Relaxed structures: Pm-3m BaMoO3(100) on Fm-3m CaS(100)

1 cell of BaMoO3(100) on 1 of CaS(100), with [001] along [011]; the film is strained by −0.3% and −0.3% in the plane and +0.4% along its normal. The learned potential PET-MAD placed the film on the substrate, for up to three pairs of terminations. DFT then relaxed up to 6 Å on each side of the interface, with the rest of the substrate held and the rest of the film rigid, and the same atoms of each slab alone.

The interface (3 Ba, 7 Ca, 3 Mo, 9 O and 7 S atoms), relaxed in r2SCAN+rVV10:
29
Lattice="4.0193 0 0 0 4.0193 0 0 0 43.2" pbc="T T F"
S 2.013 2.008 6.875
Ca 0.003 4.017 6.957
Ca 2.012 2.009 9.715
S 0.001 4.019 9.75
Ca 0 0 12.573
S 2.01 2.01 12.573
S 0 0 15.415
Ca 2.01 2.01 15.415
Ca 0 0 18.257
S 2.01 2.01 18.257
Ca 2.009 2.01 21.044
S 4.019 0 21.129
S 2.009 2.01 23.772
Ca 4.019 0.001 24.143
O 2.009 0.001 26.222
Mo 2.009 2.01 26.23
O 4.019 2.01 26.222
Ba 4.019 0.001 28.224
O 2.009 2.01 28.316
O 2.009 0.001 30.305
O 0 2.01 30.305
Mo 2.009 2.011 30.301
O 2.011 2.013 32.302
Ba 4.016 4.018 32.3
Mo 2.009 2.009 34.34
O 0.001 2.01 34.358
O 2.012 4.018 34.358
Ba 0.002 4.019 36.278
O 2.01 2.008 36.355

The strained slab of Pm-3m BaMoO3(100) alone (3 Ba, 3 Mo and 9 O atoms), relaxed in r2SCAN+rVV10:
15
Lattice="4.0193 0 0 0 4.0193 0 0 0 24" pbc="T T F"
Mo 2.006 2.007 7.043
O 4.016 2.007 6.972
O 2.006 4.019 6.972
Ba 4.015 4.018 8.886
O 2.006 2.009 9.005
Mo 2.006 2.008 11.015
O 4.016 2.008 11.005
O 2.006 4.018 11.005
O 2.007 2.01 12.997
Ba 4.013 4.016 12.995
Mo 2.006 2.007 15.035
O 4.017 2.007 15.053
O 2.009 4.016 15.053
O 2.007 2.006 17.05
Ba 4.018 4.016 16.973

The interface (3 Ba, 7 Ca, 3 Mo, 9 O and 7 S atoms), relaxed in r2SCAN+rVV10:
29
Lattice="4.0193 0 0 0 4.0193 0 0 0 43.2" pbc="T T F"
S 2.013 2.008 6.652
Ca 0.003 4.017 6.733
Ca 2.012 2.009 9.492
S 0.001 4.019 9.527
Ca 0 0 12.349
S 2.01 2.01 12.349
S 0 0 15.191
Ca 2.01 2.01 15.191
Ca 0 0 18.034
S 2.01 2.01 18.034
Ca 2.008 2.01 20.841
S 4.017 0.001 20.893
S 2.006 2.011 23.624
Ca 4.016 0.001 23.809
O 4.014 0.001 26.378
Ba 2.005 2.011 26.593
O 2.004 0.001 28.506
Mo 4.014 0.001 28.478
O 4.014 2.011 28.506
Ba 2.004 2.011 30.541
O 4.014 0.001 30.57
Mo 4.013 0.001 32.548
O 2.005 0.002 32.561
O 4.017 2.01 32.562
Ba 2.002 2.011 34.644
O 4.016 4.018 34.583
Mo 4.014 0.006 36.519
O 2.005 0.001 36.604
O 4.016 2.008 36.605

The strained slab of Pm-3m BaMoO3(100) alone (3 Ba, 3 Mo and 9 O atoms), relaxed in r2SCAN+rVV10:
15
Lattice="4.0193 0 0 0 4.0193 0 0 0 24" pbc="T T F"
O 4.016 0.001 6.913
Ba 2.006 2.011 6.97
O 2.006 0.001 8.938
Mo 4.016 0.001 8.934
O 4.016 2.011 8.938
O 4.016 0.001 11.017
Ba 2.006 2.011 10.993
O 2.006 0.002 13.005
Mo 4.015 0.001 12.992
O 4.019 2.01 13.006
O 4.018 4.019 15.027
Ba 2.003 2.011 15.088
O 2.006 0.002 17.048
Mo 4.016 0.006 16.962
O 4.017 2.009 17.049
